Relaxed surfaces of Ca3Zn4N4O (R-3m)

Miller indices refer to the conventional cell with roughly a = 3.4 Å, c = 44.0 Å. A slab's termination, or an adsorbate's site, needn't be the most stable one. Unless it was free, the lattice is the bulk crystal's, which may come from another functional.

A (0001) slab (3 Ca, 4 N, 1 O and 4 Zn atoms), relaxed in r2SCAN with the first 4 atoms held:
12
Lattice="3.4319 0 0 -1.7159 2.9721 0 0 0 28.0891" pbc="T T F"
Zn 1.716 0.991 11.84
Zn 0 0 13.496
N 1.716 0.991 14.1
Ca 0 1.981 15.662
Zn 0 0 7.57
N 1.716 0.991 8.085
Ca 0 1.981 9.676
N 0 0 11.24
O 0 0 17.035
Ca 1.716 0.991 18.41
N 0 1.981 19.999
Zn 0 0 20.517

A (01-18) slab (12 Ca, 16 N, 4 O and 16 Zn atoms), relaxed in r2SCAN:
48
Lattice="3.4319 0 0 0 16.7225 0 0 0 24.7485" pbc="T T F"
Zn 0 5.843 7.798
Zn 1.716 12.533 8.031
N 1.716 4.824 8.065
Ca 0 2.95 8.202
Ca 1.716 9.624 8.297
N 0 11.499 8.272
O 1.716 1.295 8.479
N 0 7.803 8.59
Ca 0 16.312 8.606
N 1.716 14.471 8.842
Zn 1.716 6.925 9.256
Zn 0 13.594 9.501
Zn 1.716 4.439 10.107
Zn 0 11.101 10.307
N 0 3.443 10.671
Ca 1.716 1.574 10.804
N 1.716 10.124 10.9
O 0 16.608 11.025
Ca 0 8.304 11.08
N 1.716 6.412 11.233
Ca 1.716 14.962 11.321
N 0 13.101 11.481
Zn 0 5.417 11.788
Zn 1.716 12.103 12.024
Zn 0 3.03 12.724
Zn 1.716 9.716 12.961
N 1.716 2.032 13.267
Ca 0 0.171 13.427
N 0 8.721 13.515
Ca 1.716 6.83 13.668
O 1.716 15.248 13.724
N 0 5.009 13.848
Ca 0 13.559 13.945
N 1.716 11.691 14.077
Zn 1.716 4.032 14.441
Zn 0 10.695 14.642
Zn 1.716 1.54 15.248
Zn 0 8.208 15.493
N 0 0.662 15.906
Ca 1.716 15.543 16.142
N 1.716 7.33 16.159
O 0 13.838 16.27
N 1.716 3.635 16.476
Ca 0 5.509 16.451
Ca 1.716 12.183 16.546
Zn 0 2.6 16.718
N 0 10.309 16.684
Zn 1.716 9.29 16.951

A (0 1 -1 11) slab (15 Ca, 20 N, 5 O and 20 Zn atoms), relaxed in r2SCAN with the first 24 atoms held:
60
Lattice="3.4319 0 0 1.7159 18.319 0 0 0 26.3574" pbc="T T F"
Zn 1.716 15.297 11.116
N 3.432 7.142 11.243
Ca 1.716 8.987 11.376
O 3.432 10.682 11.398
Ca 1.716 12.377 11.42
N 3.432 14.222 11.553
Zn 1.716 6.068 11.68
Zn 1.716 3.558 12.288
N 1.716 17.112 12.459
Ca 1.716 0.639 12.593
N 3.432 2.485 12.726
Zn 3.432 16.039 12.897
Zn 3.432 13.529 13.505
N 1.716 5.374 13.632
Ca 3.432 7.219 13.765
O 1.716 8.914 13.787
Ca 3.432 10.609 13.809
N 1.716 12.454 13.942
Zn 3.432 4.3 14.069
Zn 3.432 1.79 14.677
N 3.432 15.344 14.848
Ca 1.716 17.19 14.982
N 1.716 0.716 15.115
Zn 1.716 14.271 15.286
Ca 1.716 4.205 7.631
N 3.432 2.456 7.806
Zn 1.716 7.121 7.768
N 3.432 6.087 7.905
Zn 1.716 1.478 8.046
N 1.716 8.915 8.873
Ca 3.432 10.713 8.93
Zn 3.432 16.91 8.947
Ca 3.432 14.039 9.018
O 1.716 12.428 9.072
N 1.716 15.915 9.131
Zn 3.432 7.909 9.368
Zn 3.432 5.338 9.849
N 1.716 0.46 9.946
Ca 3.432 2.48 10.168
N 1.716 4.286 10.328
Zn 1.716 17.868 10.534
Zn 1.716 11.708 15.862
N 3.432 3.58 16.035
Ca 1.716 5.461 16.178
O 3.432 7.13 16.158
Ca 1.716 8.785 16.214
N 3.432 10.79 16.437
Zn 1.716 2.533 16.466
Zn 3.432 18.288 16.996
N 1.716 13.647 17.285
Zn 3.432 12.649 17.449
Ca 3.432 15.511 17.529
N 1.716 17.294 17.506
Zn 3.432 9.78 18.349
N 1.716 1.82 18.43
O 1.716 5.318 18.512
Zn 3.432 0.792 18.591
Ca 3.432 3.706 18.565
N 1.716 8.804 18.57
Ca 3.432 7.048 18.668

A (0 1 -1 14) slab (15 Ca, 20 N, 5 O and 20 Zn atoms), relaxed in r2SCAN:
60
Lattice="3.4319 0 0 0 20.2286 0 0 0 24.8173" pbc="T T F"
N 0 4.504 7.671
Zn 1.716 3.499 7.781
Ca 1.716 6.236 7.779
N 0 16.271 7.866
Ca 1.716 17.992 7.857
Zn 1.716 15.26 8.012
O 0 7.942 8.148
Zn 1.716 0.601 8.327
Ca 1.716 9.512 8.277
N 0 19.834 8.366
Zn 1.716 12.368 8.545
N 0 11.38 8.628
N 1.716 2.309 9.572
N 1.716 14.097 9.791
Zn 0 1.302 10.039
Ca 0 4.227 10.01
Zn 0 13.09 10.25
Ca 0 16.034 10.222
Zn 0 18.905 10.212
O 1.716 5.89 10.275
Ca 0 7.535 10.453
Zn 0 10.473 10.509
N 1.716 17.84 10.591
N 1.716 9.402 10.813
N 0 0.363 11.848
N 0 12.166 12.079
Zn 1.716 19.47 12.117
Ca 1.716 2.173 12.218
O 0 3.852 12.409
Zn 1.716 11.021 12.372
Ca 1.716 13.966 12.409
Zn 1.716 16.91 12.445
Ca 1.716 5.53 12.599
Zn 1.716 8.462 12.7
N 0 15.765 12.738
N 0 7.34 12.969
N 1.716 18.529 14.004
N 1.716 10.092 14.226
Zn 0 17.459 14.308
Ca 0 0.168 14.365
O 1.716 1.813 14.543
Zn 0 9.026 14.605
Ca 0 11.897 14.595
Zn 0 14.842 14.567
Ca 0 3.476 14.807
Zn 0 6.401 14.779
N 1.716 13.835 15.026
N 1.716 5.394 15.246
N 0 16.551 16.189
Zn 1.716 15.564 16.273
Zn 1.716 7.102 16.491
N 0 8.097 16.452
Ca 1.716 18.419 16.54
O 0 19.99 16.669
Zn 1.716 12.671 16.806
Ca 1.716 1.467 17.038
Zn 1.716 4.204 17.036
Ca 1.716 9.94 16.96
N 0 11.66 16.952
N 0 3.199 17.146
